Relaxed structures from a DFT study of CH3NC(CH3)NCH adsorbed on Ni(111)

They can include metastable forms and reference structures, such as a clean host or a free molecule. Learned potentials proposed many of the starting structures, and made any amorphous part.

A slab (C4H7N2Ni64, net moment 38.7 μB), relaxed in rev-vdW-DF2 with the first 32 atoms held:
77
Lattice="9.8909 0 0 -4.9455 8.5658 0 0 0 25" pbc="T T F"
Ni 0 0 6
Ni 2.473 0 6
Ni 4.946 0 6
Ni 7.418 0 6
Ni -1.236 2.141 6
Ni 1.236 2.141 6
Ni 3.709 2.141 6
Ni 6.182 2.141 6
Ni -2.473 4.283 6
Ni 0 4.283 6
Ni 2.473 4.283 6
Ni 4.946 4.283 6
Ni -3.709 6.424 6
Ni -1.236 6.424 6
Ni 1.236 6.424 6
Ni 3.709 6.424 6
Ni 0 1.428 8.019
Ni 2.473 1.428 8.019
Ni 4.946 1.428 8.019
Ni 7.418 1.428 8.019
Ni -1.236 3.569 8.019
Ni 1.236 3.569 8.019
Ni 3.709 3.569 8.019
Ni 6.182 3.569 8.019
Ni -2.473 5.71 8.019
Ni 0 5.71 8.019
Ni 2.473 5.71 8.019
Ni 4.946 5.71 8.019
Ni -3.709 7.852 8.019
Ni -1.236 7.852 8.019
Ni 1.236 7.852 8.019
Ni 3.709 7.852 8.019
Ni 1.246 0.714 10.024
Ni 3.709 0.701 10.025
Ni 6.188 0.705 10.018
Ni 8.662 0.711 10.037
Ni 0.004 2.853 10.028
Ni 2.481 2.855 10.02
Ni 4.951 2.866 10.048
Ni 7.422 2.853 10.02
Ni -1.235 4.994 10.025
Ni 1.248 4.995 10.028
Ni -2.479 7.122 10.044
Ni 0.01 7.131 10.024
Ni 4.951 7.143 10.024
Ni 3.733 4.991 10.063
Ni 6.172 4.991 10.066
Ni 2.498 7.124 10.052
Ni 2.488 0.012 12.047
Ni 7.409 0.013 12.019
Ni 3.698 2.105 12.002
Ni 6.202 2.108 12.004
Ni -1.238 2.164 12.03
Ni 1.248 2.178 12.023
Ni -2.439 4.269 12.014
Ni 0.008 4.29 12.032
Ni 2.458 4.277 12.017
Ni -1.203 6.416 12.022
Ni 1.24 6.425 12.028
Ni 0.003 8.555 12.023
Ni 0.005 0.103 12.076
Ni -3.657 6.434 12.083
Ni 3.696 6.442 12.081
Ni 4.944 4.182 12.191
C -4.287 7.706 13.527
N 4.935 6.511 13.58
N 4.911 4.323 14.142
H -3.73 8.036 14.417
C 4.994 5.542 14.583
H 4.114 2.474 14.676
H 5.864 2.627 14.913
C 4.905 3.162 15.015
C 5.153 6.012 15.993
H 4.74 3.413 16.072
H 6.204 6.296 16.171
H 4.534 6.905 16.16
H 4.882 5.246 16.725

A slab (C4H7N2Ni64, net moment 38.5 μB), relaxed in rev-vdW-DF2 with the first 32 atoms held:
77
Lattice="9.8909 0 0 -4.9455 8.5658 0 0 0 25" pbc="T T F"
Ni 0 0 6
Ni 2.473 0 6
Ni 4.946 0 6
Ni 7.418 0 6
Ni -1.236 2.141 6
Ni 1.236 2.141 6
Ni 3.709 2.141 6
Ni 6.182 2.141 6
Ni -2.473 4.283 6
Ni 0 4.283 6
Ni 2.473 4.283 6
Ni 4.946 4.283 6
Ni -3.709 6.424 6
Ni -1.236 6.424 6
Ni 1.236 6.424 6
Ni 3.709 6.424 6
Ni 0 1.428 8.019
Ni 2.473 1.428 8.019
Ni 4.946 1.428 8.019
Ni 7.418 1.428 8.019
Ni -1.236 3.569 8.019
Ni 1.236 3.569 8.019
Ni 3.709 3.569 8.019
Ni 6.182 3.569 8.019
Ni -2.473 5.71 8.019
Ni 0 5.71 8.019
Ni 2.473 5.71 8.019
Ni 4.946 5.71 8.019
Ni -3.709 7.852 8.019
Ni -1.236 7.852 8.019
Ni 1.236 7.852 8.019
Ni 3.709 7.852 8.019
Ni 3.716 0.701 10.008
Ni 6.174 0.698 10.05
Ni 8.653 0.706 10.027
Ni 0.014 2.838 10.04
Ni 2.469 2.845 10.046
Ni 4.958 2.852 10.011
Ni 7.425 2.853 10.015
Ni -1.234 5.001 10.011
Ni 1.254 4.982 10.047
Ni 6.179 4.996 10.019
Ni -2.477 7.15 10.034
Ni 0.006 7.133 10.039
Ni 2.477 7.129 10.029
Ni 4.944 7.131 10.029
Ni 1.238 0.727 10.065
Ni 3.686 4.971 10.078
Ni 6.24 2.14 12.014
Ni 8.631 2.126 12.018
Ni 3.841 2.176 11.955
Ni -2.474 4.283 12.018
Ni -0.051 4.302 11.975
Ni 4.988 4.297 12.024
Ni -1.233 6.393 12.021
Ni 1.257 6.411 12.019
Ni 3.709 6.405 12.042
Ni 6.173 6.408 12.024
Ni 2.481 8.543 12.039
Ni 4.918 8.539 12.02
Ni -2.471 8.501 12.069
Ni 1.149 2.159 12.177
Ni 2.492 4.241 12.202
Ni 0.038 8.53 12.154
N 3.152 1.377 13.481
C 3.731 0.134 13.559
N 1.819 3.239 13.837
C 2.108 1.958 14.18
H 0.79 4.983 14.379
H -1.234 8.152 14.513
C 0.95 3.971 14.775
H -0.034 3.492 14.904
H 1.627 0.161 15.229
C 1.514 1.245 15.354
H 0.444 1.468 15.454
H 1.45 4.05 15.755
H 2.018 1.548 16.288

A slab (C4H7N2Ni64, net moment 38.4 μB), relaxed in rev-vdW-DF2 with the first 32 atoms held:
77
Lattice="9.8909 0 0 -4.9455 8.5658 0 0 0 25" pbc="T T F"
Ni 0 0 6
Ni 2.473 0 6
Ni 4.946 0 6
Ni 7.418 0 6
Ni -1.236 2.141 6
Ni 1.236 2.141 6
Ni 3.709 2.141 6
Ni 6.182 2.141 6
Ni -2.473 4.283 6
Ni 0 4.283 6
Ni 2.473 4.283 6
Ni 4.946 4.283 6
Ni -3.709 6.424 6
Ni -1.236 6.424 6
Ni 1.236 6.424 6
Ni 3.709 6.424 6
Ni 0 1.428 8.019
Ni 2.473 1.428 8.019
Ni 4.946 1.428 8.019
Ni 7.418 1.428 8.019
Ni -1.236 3.569 8.019
Ni 1.236 3.569 8.019
Ni 3.709 3.569 8.019
Ni 6.182 3.569 8.019
Ni -2.473 5.71 8.019
Ni 0 5.71 8.019
Ni 2.473 5.71 8.019
Ni 4.946 5.71 8.019
Ni -3.709 7.852 8.019
Ni -1.236 7.852 8.019
Ni 1.236 7.852 8.019
Ni 3.709 7.852 8.019
Ni 1.229 0.706 10.036
Ni 3.713 0.713 10.02
Ni 6.187 0.703 10.023
Ni 8.662 0.708 10.034
Ni 0.002 2.857 10.03
Ni 2.478 2.859 10.034
Ni 4.951 2.854 10.023
Ni 7.426 2.851 10.024
Ni 1.245 4.998 10.032
Ni 6.189 4.989 10.007
Ni -2.453 7.137 10.018
Ni 2.483 7.132 10.048
Ni 4.942 7.143 10.015
Ni -1.229 5.019 10.071
Ni 3.718 5.017 10.055
Ni -0.01 7.123 10.078
Ni -3.663 6.357 11.936
Ni 2.499 0.035 11.983
Ni 4.959 0.013 12.024
Ni 7.399 0.014 12.021
Ni -1.227 2.139 12.031
Ni 1.242 2.148 12.026
Ni 3.714 2.147 12.028
Ni 6.185 2.132 12.027
Ni 4.949 4.247 12.012
Ni 7.435 4.233 12.012
Ni 0.023 4.275 12.029
Ni 2.49 4.294 12.039
Ni 1.263 6.418 12.035
Ni 9.863 0.016 12.126
Ni 3.748 6.45 12.199
Ni -1.232 6.43 12.273
C 4.729 7.332 13.623
N -3.875 6.899 13.688
N -1.669 6.599 14.169
C -2.881 6.908 14.611
H 4.207 7.622 14.551
H 0.304 6.114 14.656
C -0.572 6.569 15.134
H -0.295 7.591 15.451
H -0.831 5.978 16.029
C -3.173 7.277 16.034
H -4.227 7.55 16.156
H -2.55 8.129 16.348
H -2.951 6.438 16.71

A slab (C4H7N2Ni64, net moment 38.5 μB), relaxed in rev-vdW-DF2 with the first 32 atoms held:
77
Lattice="9.8909 0 0 -4.9455 8.5658 0 0 0 25" pbc="T T F"
Ni 0 0 6
Ni 2.473 0 6
Ni 4.946 0 6
Ni 7.418 0 6
Ni -1.236 2.141 6
Ni 1.236 2.141 6
Ni 3.709 2.141 6
Ni 6.182 2.141 6
Ni -2.473 4.283 6
Ni 0 4.283 6
Ni 2.473 4.283 6
Ni 4.946 4.283 6
Ni -3.709 6.424 6
Ni -1.236 6.424 6
Ni 1.236 6.424 6
Ni 3.709 6.424 6
Ni 0 1.428 8.019
Ni 2.473 1.428 8.019
Ni 4.946 1.428 8.019
Ni 7.418 1.428 8.019
Ni -1.236 3.569 8.019
Ni 1.236 3.569 8.019
Ni 3.709 3.569 8.019
Ni 6.182 3.569 8.019
Ni -2.473 5.71 8.019
Ni 0 5.71 8.019
Ni 2.473 5.71 8.019
Ni 4.946 5.71 8.019
Ni -3.709 7.852 8.019
Ni -1.236 7.852 8.019
Ni 1.236 7.852 8.019
Ni 3.709 7.852 8.019
Ni 1.25 0.719 10.015
Ni 3.708 0.707 10.047
Ni 8.645 0.713 10.017
Ni 0.017 2.85 10.036
Ni 2.474 2.849 10.033
Ni 4.949 2.844 10.024
Ni 7.423 2.854 10.019
Ni -1.232 5 10.034
Ni 1.243 4.999 10.029
Ni 3.711 4.993 10.024
Ni 6.186 4.996 10.023
Ni 0.002 7.139 10.031
Ni 4.949 7.13 10.007
Ni 6.202 0.699 10.079
Ni -2.47 7.159 10.056
Ni 2.477 7.161 10.071
Ni 4.911 8.497 11.936
Ni -1.254 2.176 11.982
Ni 3.736 2.154 12.022
Ni 6.177 2.157 12.025
Ni -2.468 4.288 12.027
Ni 0.004 4.29 12.027
Ni 2.472 4.281 12.03
Ni 4.949 4.274 12.026
Ni -1.242 6.436 12.039
Ni 1.225 6.417 12.028
Ni 3.704 6.375 12.013
Ni 6.191 6.387 12.011
Ni -0.017 8.558 12.034
Ni 1.275 2.156 12.124
Ni 2.444 0.025 12.2
Ni 7.423 0.009 12.27
C 1.46 0.91 13.624
N 0.174 0.473 13.687
N 7.859 0.17 14.167
C 9.071 0.477 14.611
H 1.98 1.198 14.554
H 0.941 8.246 14.65
C 6.763 0.13 15.133
H 6.486 1.148 15.46
C 9.363 0.836 16.035
H 2.076 8.094 16.02
H 0.526 1.109 16.159
H 8.739 1.685 16.356
H 4.196 8.558 16.706

A slab (C4H7N2Ni64, net moment 38.2 μB), relaxed in rev-vdW-DF2 with the first 32 atoms held:
77
Lattice="9.8909 0 0 -4.9455 8.5658 0 0 0 25" pbc="T T F"
Ni 0 0 6
Ni 2.473 0 6
Ni 4.946 0 6
Ni 7.418 0 6
Ni -1.236 2.141 6
Ni 1.236 2.141 6
Ni 3.709 2.141 6
Ni 6.182 2.141 6
Ni -2.473 4.283 6
Ni 0 4.283 6
Ni 2.473 4.283 6
Ni 4.946 4.283 6
Ni -3.709 6.424 6
Ni -1.236 6.424 6
Ni 1.236 6.424 6
Ni 3.709 6.424 6
Ni 0 1.428 8.019
Ni 2.473 1.428 8.019
Ni 4.946 1.428 8.019
Ni 7.418 1.428 8.019
Ni -1.236 3.569 8.019
Ni 1.236 3.569 8.019
Ni 3.709 3.569 8.019
Ni 6.182 3.569 8.019
Ni -2.473 5.71 8.019
Ni 0 5.71 8.019
Ni 2.473 5.71 8.019
Ni 4.946 5.71 8.019
Ni -3.709 7.852 8.019
Ni -1.236 7.852 8.019
Ni 1.236 7.852 8.019
Ni 3.709 7.852 8.019
Ni 1.245 0.703 10.049
Ni 3.719 0.7 10.025
Ni 6.183 0.703 10.026
Ni 0.014 2.839 10.033
Ni 4.944 2.861 10.016
Ni 7.413 2.855 10.015
Ni -1.229 4.973 10.038
Ni 1.248 4.988 10.026
Ni 3.718 5.01 10.018
Ni 6.175 5.005 10.008
Ni -2.452 7.107 10.043
Ni 2.481 7.138 10.021
Ni 8.658 0.727 10.051
Ni 2.469 2.838 10.056
Ni -0.007 7.109 10.056
Ni 4.954 7.178 10.064
Ni 3.76 2.111 12.025
Ni 6.13 2.107 12.004
Ni 0.202 4.276 12.044
Ni 2.569 4.283 12.019
Ni 4.934 4.287 12.02
Ni 7.29 4.298 12.047
Ni 1.294 6.427 12.022
Ni 6.159 6.44 12.019
Ni 3.732 6.452 12.033
Ni -2.39 8.477 12.003
Ni 0.01 8.508 12.041
Ni 2.454 8.545 12.016
Ni 1.384 2.079 12.108
Ni 8.551 2.149 12.054
Ni 0.014 0.066 12.191
Ni -1.212 6.284 12.182
N -0.686 3.42 13.417
C -1.41 4.602 13.467
N 0.445 1.377 13.686
C -0.67 2.175 14.001
H 1.953 0.139 14.467
H -1.536 5.053 14.466
C 1.082 0.7 14.833
H 7.382 2.452 15.052
H 8.083 0.82 15.216
C 8.32 1.892 15.166
H -4.548 8.557 15.327
H 1.427 1.449 15.567
H -1.095 2.193 16.115
